Relaxed crystal structures

DyNi4P3 (P4/mmm), relaxed in r2SCAN:
{"group": "P4/mmm", "cell": {"a": 3.801, "c": 7.212}, "sites": [["Dy", "1a", 0, 0, 0], ["Ni", "4i", 0, 0.5, 0.3231], ["P", "1b", 0, 0, 0.5], ["P", "2h", 0.5, 0.5, 0.1593]]}

DyPt4As3 (P4/mmm), relaxed in r2SCAN:
{"group": "P4/mmm", "cell": {"a": 4.517, "c": 7.28}, "sites": [["Dy", "1a", 0, 0, 0], ["Pt", "4i", 0, 0.5, 0.301], ["As", "1b", 0, 0, 0.5], ["As", "2h", 0.5, 0.5, 0.1711]]}

DyPd4Si3 (P4/mmm), relaxed in r2SCAN:
{"group": "P4/mmm", "cell": {"a": 4.064, "c": 7.881}, "sites": [["Dy", "1a", 0, 0, 0], ["Pd", "4i", 0, 0.5, 0.3188], ["Si", "1b", 0, 0, 0.5], ["Si", "2h", 0.5, 0.5, 0.1467]]}

DyNi2P2 (I4/mmm), relaxed in PBEsol:
{"group": "I4/mmm", "cell": {"a": 3.828, "c": 9.266}, "sites": [["Dy", "2a", 0, 0, 0], ["Ni", "4d", 0, 0.5, 0.25], ["P", "4e", 0, 0, 0.3764]]}

DyNi2As2 (I4/mmm), relaxed in PBEsol:
{"group": "I4/mmm", "cell": {"a": 3.972, "c": 9.801}, "sites": [["Dy", "2a", 0, 0, 0], ["Ni", "4d", 0, 0.5, 0.25], ["As", "4e", 0, 0, 0.3717]]}

DyPd2As2 (I4/mmm), relaxed in PBEsol:
{"group": "I4/mmm", "cell": {"a": 4.157, "c": 10.4}, "sites": [["Dy", "2a", 0, 0, 0], ["Pd", "4d", 0, 0.5, 0.25], ["As", "4e", 0, 0, 0.3829]]}

DyPt4P3 (P4/mmm), relaxed in r2SCAN:
{"group": "P4/mmm", "cell": {"a": 4.27, "c": 7.242}, "sites": [["Dy", "1a", 0, 0, 0], ["Pt", "4i", 0, 0.5, 0.3027], ["P", "1b", 0, 0, 0.5], ["P", "2h", 0.5, 0.5, 0.1552]]}

DyPd4As3 (P4/mmm), relaxed in r2SCAN:
{"group": "P4/mmm", "cell": {"a": 4.234, "c": 7.965}, "sites": [["Dy", "1a", 0, 0, 0], ["Pd", "4i", 0, 0.5, 0.3165], ["As", "1b", 0, 0, 0.5], ["As", "2h", 0.5, 0.5, 0.152]]}

DyNi4As3 (P4/mmm), relaxed in r2SCAN:
{"group": "P4/mmm", "cell": {"a": 3.97, "c": 7.528}, "sites": [["Dy", "1a", 0, 0, 0], ["Ni", "4i", 0, 0.5, 0.3253], ["As", "1b", 0, 0, 0.5], ["As", "2h", 0.5, 0.5, 0.1685]]}
